Relaxed structures from a DFT study of the aqueous oxidation of the Ge-Si bond of Ge(OSiH3)3-SiH3 (a cluster model of SiGe under its native oxide) by peracetic acid; 3 further explicit waters, multistep oxidation

They can include metastable forms and fragments. Learned potentials proposed many of the starting structures.

The reactants' complex (2 C, 1 Ge, 22 H, 9 O and 4 Si atoms, singlet), relaxed in B3LYP-D4 in a continuum of water:
38
pbc="F F F"
Si -2.947 -1.515 1.437
O -1.615 -1.505 0.468
Ge -0.633 -0.373 -0.497
O -0.329 -1.382 -1.968
Si -0.797 -2.924 -2.355
O 0.983 -0.385 0.294
Si 2.006 -1.629 0.694
Si -1.575 1.746 -1.079
O 0.657 3.168 1.883
O 0.8 2.08 2.802
C -0.206 1.177 2.735
C 0 0.094 3.749
O -1.132 1.258 1.956
O 1.301 0.078 -3.686
O 1.802 2.556 -2.614
O 2.173 2.121 0.058
H -2.553 -1.558 2.864
H -3.796 -0.325 1.191
H -3.72 -2.739 1.115
H -0.253 -3.897 -1.377
H -2.275 -3.037 -2.385
H -0.246 -3.209 -3.7
H 3.132 -1.028 1.444
H 1.304 -2.623 1.54
H 2.511 -2.299 -0.528
H -1.694 1.722 -2.554
H -0.691 2.834 -0.629
H -2.909 1.792 -0.446
H 1.818 1.209 0.138
H -0.844 0.118 4.455
H -0.025 -0.874 3.23
H 0.945 0.209 4.293
H 0.741 -0.481 -3.101
H 2.14 -0.401 -3.757
H 1.081 3.142 -2.888
H 1.585 1.673 -3.006
H 1.246 2.848 1.113
H 2.016 2.357 -0.89

The products' complex (2 C, 1 Ge, 22 H, 9 O and 4 Si atoms, singlet), relaxed in B3LYP-D4 in a continuum of water:
38
pbc="F F F"
Si -2.964 1.623 -1.141
O -1.749 1.572 -0.043
Ge -0.717 0.187 0.586
O -1.311 0.293 2.263
Si -2.403 1.349 2.918
O 0.832 0.952 0.156
Si 1.108 2.348 -0.687
Si -2.157 -2.486 -0.307
O -1.421 -1.021 -0.55
O 1.859 -2.017 -0.867
C 2.614 -1.166 -1.343
C 3.952 -0.839 -0.753
O 2.286 -0.449 -2.396
O 1.885 -0.575 3.323
O 0.395 -1.375 1.299
O -0.22 -0.759 -3.048
H -2.481 1.322 -2.514
H -4.055 0.67 -0.81
H -3.519 3 -1.128
H -2.531 0.963 4.344
H -1.926 2.75 2.835
H -3.731 1.241 2.267
H 0.481 2.319 -2.029
H 2.579 2.448 -0.837
H 0.622 3.536 0.055
H -2.813 -2.514 1.022
H -1.169 -3.587 -0.395
H -3.169 -2.646 -1.376
H -0.695 -0.826 -2.189
H 4.39 -1.732 -0.288
H 4.632 -0.412 -1.501
H 3.787 -0.085 0.036
H 2.158 0.343 3.163
H 2.717 -1.066 3.415
H 1 -1.701 0.586
H 0.982 -1.099 2.067
H 1.319 -0.613 -2.671
H -0.564 0.05 -3.459

An intermediate (2 C, 1 Ge, 22 H, 9 O and 4 Si atoms, singlet), relaxed in B3LYP-D4 in a continuum of water:
38
pbc="F F F"
Si -2.058 2.27 0.902
O -0.894 1.181 0.474
Ge 0.333 1.284 -1.041
O 0.45 -0.634 -1.132
Si 1.7 -1.7 -1.255
O 1.891 1.421 0.102
Si 3.149 2.478 0.018
Si 3.523 -1.12 2.311
O -1.853 -1.77 -1.494
O -2.817 -0.724 -1.365
C -3.005 -0.025 -2.517
C -4.037 1.042 -2.309
O -2.39 -0.245 -3.535
O 2.065 -0.451 1.893
O -0.476 -0.738 2.061
O -1.563 -2.845 1.075
H -2.268 3.25 -0.194
H -1.657 3.006 2.129
H -3.333 1.56 1.174
H 1.533 -2.79 -0.262
H 1.704 -2.311 -2.612
H 3.01 -1.041 -1.038
H 4.361 1.816 -0.53
H 2.805 3.631 -0.855
H 3.466 2.98 1.38
H 4.61 -0.171 1.966
H 3.503 -1.375 3.77
H 3.742 -2.4 1.595
H -0.962 -1.287 -1.366
H -4.742 1.017 -3.151
H -3.522 2.015 -2.32
H -4.569 0.922 -1.358
H -0.95 -3.594 0.995
H 2.019 0.281 1.196
H -0.685 0.032 1.391
H 0.538 -0.78 2.076
H -0.858 -1.608 1.676
H -1.763 -2.577 0.149

An intermediate (2 C, 1 Ge, 22 H, 9 O and 4 Si atoms, singlet), relaxed in B3LYP-D4 in a continuum of water:
38
pbc="F F F"
Si -0.678 -1.401 -3.148
O -0.591 -1.684 -1.544
Ge 0.561 -1.458 -0.099
O 2.019 -0.683 -1.045
Si 3.261 -1.436 -1.827
O 1.265 -3.184 -0.101
Si 0.787 -4.555 -0.859
Si -0.472 0.121 2.008
O 1.578 1.837 -1.497
O 0.193 1.776 -1.849
C -0.602 2.441 -0.99
C -2.036 2.345 -1.407
O -0.183 3.027 -0.009
O -1.234 1.233 3.22
O -0.252 1.437 5.598
O -1.775 3.514 2.19
H 0.575 -0.821 -3.698
H -1.793 -0.465 -3.452
H -0.945 -2.674 -3.873
H 4.211 -2.059 -0.87
H 2.782 -2.481 -2.765
H 3.986 -0.398 -2.604
H 1.658 -5.668 -0.398
H 0.905 -4.459 -2.337
H -0.623 -4.903 -0.537
H -1.475 0.375 0.964
H 0.855 0.748 1.897
H -0.562 -1.12 2.793
H 1.772 0.855 -1.321
H -2.155 1.819 -2.361
H -2.449 3.362 -1.474
H -2.579 1.806 -0.615
H -1.49 2.167 2.868
H -0.836 1.314 4.157
H 0.71 1.574 5.589
H -0.383 0.621 6.108
H -1.292 3.473 1.331
H -2.713 3.603 1.957

A reactant or product on its own (1 Ge, 12 H, 4 O and 4 Si atoms, singlet), relaxed in B3LYP-D4 in a continuum of water:
21
pbc="F F F"
Si -1.892 -1.234 2.214
O -1.485 -0.559 0.753
Ge -0.004 0.004 0.002
O -0.214 1.668 -0.505
Si -1.411 2.812 -0.387
O 0.381 -0.973 -1.402
Si 0.524 -0.699 -3.033
O 1.305 -0.122 1.161
Si 2.781 -0.881 1.206
H -1.113 -2.475 2.438
H -1.622 -0.275 3.311
H -3.338 -1.54 2.147
H -0.872 4.049 -0.994
H -2.618 2.365 -1.122
H -1.756 3.046 1.035
H -0.739 -0.137 -3.569
H 1.635 0.245 -3.297
H 0.807 -2.01 -3.656
H 3.403 -0.514 2.497
H 2.601 -2.349 1.122
H 3.626 -0.421 0.078
